Relaxed structures: R-3 MgTiO3(10-14) on I-42d CuBSe2(110)

2 cells of MgTiO3(10-14) on 2 of CuBSe2(110), with [20-2-1] along [1-10]; the film is strained by +0.5% and −4.4% in the plane and +1.5% along its normal. The learned potential PET-MAD placed the film on the substrate, for up to three pairs of terminations. DFT then relaxed up to 6 Å on each side of the interface, with the rest of the substrate held and the rest of the film rigid, and the same atoms of each slab alone.

The interface (20 B, 20 Cu, 28 Mg, 84 O, 40 Se and 28 Ti atoms), relaxed in r2SCAN+rVV10:
220
Lattice="4.5623 5.8993 0 -7.6281 5.8993 0 0 0 51.2" pbc="T T F"
Se -0.866 0.95 6.698
Se -2.399 6.85 6.698
Se 1.321 3.395 7.352
Se -0.212 9.294 7.352
Cu -4.202 5.713 7.629
Cu 1.894 5.713 7.629
B -0.532 2.562 7.698
B -2.066 8.461 7.698
Cu -0.129 0.221 8.863
Se -1.758 3.617 8.894
Cu -1.662 6.121 8.863
Se -3.291 9.516 8.894
B -3.735 2.938 9.073
B -5.268 8.837 9.073
Se -5.447 6.767 9.281
Se 0.648 6.767 9.281
Se -4.629 3.819 10.773
Se 1.467 3.819 10.773
Cu -0.732 2.962 10.954
B -4.588 5.894 10.952
B 1.508 5.894 10.952
Cu -2.265 8.861 10.954
Se -2.596 6.506 11.087
Se 3.499 6.506 11.087
Se -5.639 6.501 12.631
Se 0.456 6.501 12.631
B 0 0 12.803
Cu -3.814 2.95 12.803
Cu 2.281 2.95 12.803
B -1.533 5.899 12.803
Se -1.615 3.823 12.975
Se -3.148 9.722 12.975
Se -0.848 0.874 14.496
Se -2.381 6.773 14.496
B -0.766 2.95 14.668
Cu -4.58 5.899 14.668
Cu 1.515 5.899 14.668
B -2.299 8.849 14.668
Se 1.222 3.551 14.84
Se -0.311 9.45 14.84
Se -1.825 3.551 16.36
Se -3.358 9.45 16.36
Cu 0 0 16.532
B -3.814 2.95 16.532
B 2.281 2.95 16.532
Cu -1.533 5.899 16.532
Se -5.429 6.773 16.704
Se 0.666 6.773 16.704
Se -4.662 3.823 18.225
Se 1.433 3.823 18.225
Cu -0.766 2.95 18.397
B -4.58 5.899 18.397
B 1.515 5.899 18.397
Cu -2.299 8.849 18.397
Se -2.592 6.501 18.569
Se 3.504 6.501 18.569
Se -5.61 6.459 20.136
Se 0.416 6.525 20.072
B -7.614 5.91 20.249
Cu -5.27 8.8 20.167
Cu -3.831 2.968 20.342
B -1.57 5.879 20.259
Se -3.12 9.736 20.418
Se -1.619 3.82 20.461
Se -0.842 0.906 21.907
Se -2.457 6.788 21.921
Cu 1.544 5.942 22.026
B -2.268 8.869 22.096
B -0.701 2.99 22.175
Se 1.302 3.579 22.177
Cu -4.689 5.964 22.411
Se -0.326 9.437 22.446
B -5.148 8.532 23.432
Cu -1.438 5.67 23.69
Se -3.342 9.351 23.788
Se -1.689 3.393 23.918
Cu 4.423 5.889 23.909
Se 0.663 6.514 24.097
B 0.122 8.384 24.2
Se -5.648 6.949 24.404
O -0.281 8.843 25.401
O 3.375 5.763 25.584
O 1.072 4.113 26.249
O -2.683 7.085 26.222
Mg -0.575 2.939 26.443
O -6.189 4.887 26.372
O -2.317 2.011 26.463
Ti 1.675 5.798 26.491
Mg -4.42 5.888 26.549
Ti -2.155 8.805 26.535
Ti -3.143 11.541 27.021
Mg -1.595 5.737 27.146
Mg -5.45 8.64 27.132
Ti 0.776 8.565 27.096
O 0.505 1.522 27.32
O -3.279 4.485 27.304
O 0.153 6.639 27.29
O -3.678 9.499 27.267
O 2.713 5.757 28.09
O -1.116 8.734 28.059
O -0.918 4.067 28.228
O -4.747 6.997 28.234
O 1.66 3.244 29.048
O 1.312 8.373 29.02
O -2.502 11.291 29.014
O -2.163 6.21 29.054
Ti -2.697 4.23 29.316
Ti -6.543 7.131 29.3
Mg -0.428 7.191 29.307
Mg -4.243 10.143 29.305
Ti 0.141 3.982 29.755
Ti -3.699 6.946 29.773
Mg 2.424 6.878 29.761
Mg -1.388 9.833 29.77
O -0.408 1.972 30.058
O -4.217 4.924 30.06
O 0.658 5.728 30.097
O -3.156 8.679 30.097
O -1.622 4.126 30.819
O -5.441 7.07 30.815
O 3.08 5.305 31.014
O -0.734 8.257 31.008
O 0.787 3.707 31.739
O -3.027 6.657 31.739
O 1.859 7.464 31.752
O -1.955 10.414 31.752
Mg -0.964 2.537 32.042
Mg -4.778 5.486 32.042
Ti 1.324 5.452 32.055
Ti -2.49 8.401 32.055
Mg -1.925 5.189 32.537
Mg -5.739 8.138 32.537
Ti 0.348 8.172 32.524
Ti -3.466 11.121 32.524
O 0.136 1.068 32.839
O -3.678 4.018 32.839
O -0.187 6.162 32.827
O -4.002 9.111 32.827
O 2.4 5.378 33.578
O -1.414 8.327 33.578
O -1.277 3.597 33.751
O -5.091 6.546 33.751
O 1.311 2.814 34.501
O -2.503 5.764 34.501
O 0.987 7.906 34.489
O -2.827 10.856 34.489
Ti -3.038 3.752 34.805
Ti -6.853 6.701 34.805
Mg -0.764 6.736 34.792
Mg -4.578 9.685 34.792
Ti -0.2 3.522 35.273
Mg 2.089 6.438 35.287
Ti -4.014 6.471 35.273
Mg -1.725 9.388 35.287
O -0.736 1.512 35.576
O -4.55 4.462 35.576
O 0.336 5.267 35.589
O -3.478 8.217 35.589
O -1.963 3.678 36.328
O -5.777 6.627 36.328
O 2.737 4.846 36.5
O -1.077 7.796 36.5
O 0.439 3.256 37.239
O -3.375 6.206 37.239
O 1.511 7.014 37.251
O -2.303 9.963 37.251
Mg -1.312 2.086 37.542
Mg -5.127 5.036 37.542
Ti 0.975 5.001 37.554
Ti -2.839 7.951 37.554
Mg -2.274 4.738 38.036
Mg -6.088 7.688 38.036
Ti 0 7.721 38.023
Ti -3.814 10.671 38.023
O -0.212 0.617 38.338
O -4.027 3.567 38.338
O -0.536 5.711 38.326
O -4.35 8.661 38.326
O 2.051 4.927 39.077
O -1.763 7.877 39.077
O -1.61 3.161 39.254
O -5.424 6.111 39.254
O 0.977 2.355 40.034
O -2.837 5.305 40.034
O 0.663 7.44 39.966
O -3.151 10.39 39.966
Ti -3.377 3.285 40.283
Ti -7.191 6.235 40.283
Mg -1.101 6.295 40.292
Mg -4.915 9.245 40.292
Ti -0.529 3.101 40.782
Mg 1.713 5.966 40.799
Ti -4.343 6.051 40.782
Mg -2.101 8.916 40.799
O -1.084 1.053 41.015
O -4.898 4.003 41.015
O -0.015 4.826 41.098
O -3.83 7.775 41.098
O -2.31 3.188 41.814
O -6.124 6.138 41.814
O 2.433 4.436 41.992
O -1.382 7.385 41.992
O 0.005 2.808 42.81
O -3.809 5.758 42.81
O 1.172 6.551 42.841
O -2.642 9.501 42.841
Mg -1.6 1.49 42.901
Mg -5.414 4.439 42.901
Ti 0.624 4.612 43.168
Ti -3.19 7.561 43.168
Mg -2.611 4.354 43.406
Mg -6.426 7.304 43.406
Ti 3.402 4.403 43.539
Ti -0.412 7.353 43.539
O -0.903 5.259 43.856
O 4.152 6.073 43.855
O -4.717 8.209 43.856
O 0.338 9.022 43.855
O 1.8 4.51 44.516
O -2.014 7.46 44.516

The strained slab of R-3 MgTiO3(10-14) alone (28 Mg, 84 O and 28 Ti atoms), relaxed in r2SCAN+rVV10:
140
Lattice="4.5623 5.8993 0 -7.6281 5.8993 0 0 0 32" pbc="T T F"
O 3.306 5.736 6.515
O -0.509 8.686 6.515
O -2.359 2.03 7.173
O 0.966 4.151 7.191
O -6.173 4.98 7.173
O -2.847 7.099 7.191
Ti 1.711 5.815 7.5
Ti -2.103 8.764 7.5
Mg -0.653 2.918 7.632
Mg -4.466 5.868 7.632
Ti 0.674 8.554 7.857
Ti -3.139 11.504 7.857
Mg 2.15 2.832 8.13
Mg -1.663 5.781 8.13
O 0.533 1.517 8.231
O -3.281 4.466 8.231
O 0.122 6.63 8.188
O -3.693 9.58 8.187
O 2.672 5.79 9.05
O -1.143 8.74 9.05
O -0.958 4.089 9.217
O -4.772 7.039 9.217
O 1.308 8.34 9.928
O -2.506 11.29 9.928
O 1.633 3.278 10.015
O -2.181 6.228 10.015
Ti -2.744 4.17 10.243
Ti -6.558 7.12 10.243
Mg -0.422 7.209 10.245
Mg -4.237 10.159 10.244
Ti 0.11 3.991 10.75
Ti -3.703 6.94 10.75
Mg 2.397 6.886 10.744
Mg -1.417 9.836 10.744
O -0.427 1.968 11
O -4.241 4.918 11
O 0.629 5.736 11.067
O -3.185 8.686 11.067
O -1.661 4.114 11.773
O -5.475 7.063 11.773
O 3.058 5.306 11.967
O -0.756 8.256 11.967
O 0.761 3.708 12.699
O -3.053 6.657 12.699
O 1.833 7.465 12.711
O -1.981 10.414 12.711
Mg -0.99 2.537 13.002
Mg -4.804 5.487 13.002
Ti 1.298 5.452 13.015
Ti -2.517 8.402 13.015
Mg -1.952 5.189 13.497
Mg -5.766 8.139 13.497
Ti 0.322 8.172 13.483
Ti -3.492 11.122 13.483
O 0.11 1.069 13.799
O -3.704 4.018 13.799
O -0.214 6.162 13.786
O -4.028 9.112 13.786
O 2.373 5.378 14.537
O -1.441 8.328 14.537
O -1.303 3.597 14.71
O -5.118 6.547 14.71
O 0.961 7.907 15.449
O -2.853 10.856 15.449
O 1.284 2.815 15.461
O -2.529 5.764 15.461
Ti -3.065 3.752 15.764
Ti -6.879 6.702 15.764
Mg -0.79 6.736 15.752
Mg -4.605 9.686 15.752
Ti -0.226 3.522 16.233
Mg 2.062 6.439 16.246
Ti -4.04 6.472 16.233
Mg -1.752 9.388 16.246
O -0.762 1.512 16.536
O -4.576 4.462 16.536
O 0.309 5.268 16.548
O -3.505 8.217 16.548
O -1.989 3.678 17.287
O -5.803 6.628 17.287
O 2.71 4.847 17.46
O -1.104 7.796 17.46
O 0.413 3.257 18.198
O -3.401 6.207 18.198
O 1.484 7.014 18.211
O -2.33 9.964 18.211
Mg -1.339 2.087 18.501
Mg -5.153 5.036 18.501
Ti 0.949 5.002 18.514
Ti -2.865 7.951 18.514
Mg -2.3 4.738 18.996
Mg -6.114 7.688 18.996
Ti -0.026 7.721 18.983
Ti -3.841 10.671 18.983
O -0.239 0.618 19.298
O -4.053 3.567 19.298
O -0.562 5.712 19.285
O -4.376 8.661 19.285
O 2.025 4.928 20.037
O -1.789 7.877 20.037
O -1.636 3.162 20.214
O -5.45 6.111 20.214
O 0.636 7.441 20.926
O -3.178 10.39 20.926
O 0.95 2.355 20.993
O -2.864 5.305 20.993
Ti -3.404 3.286 21.242
Ti -7.218 6.236 21.242
Mg -1.128 6.296 21.252
Mg -4.942 9.245 21.252
Ti -0.555 3.102 21.741
Ti -4.369 6.052 21.741
Mg 1.687 5.967 21.759
Mg -2.127 8.916 21.759
O -1.11 1.054 21.975
O -4.924 4.003 21.975
O -0.042 4.826 22.058
O -3.856 7.776 22.058
O -2.336 3.188 22.773
O -6.15 6.138 22.773
O 2.406 4.436 22.951
O -1.408 7.386 22.951
O -0.021 2.809 23.77
O -3.835 5.759 23.77
O 1.146 6.551 23.801
O -2.668 9.501 23.801
Mg -1.626 1.49 23.861
Mg -5.44 4.44 23.861
Ti 0.597 4.612 24.128
Ti -3.217 7.562 24.128
Mg -2.638 4.354 24.365
Mg -6.452 7.304 24.365
Ti 3.376 4.404 24.499
Ti -0.439 7.353 24.499
O -0.93 5.259 24.816
O 4.126 6.073 24.815
O -4.744 8.209 24.816
O 0.311 9.023 24.815
O 1.774 4.511 25.475
O -2.04 7.46 25.475
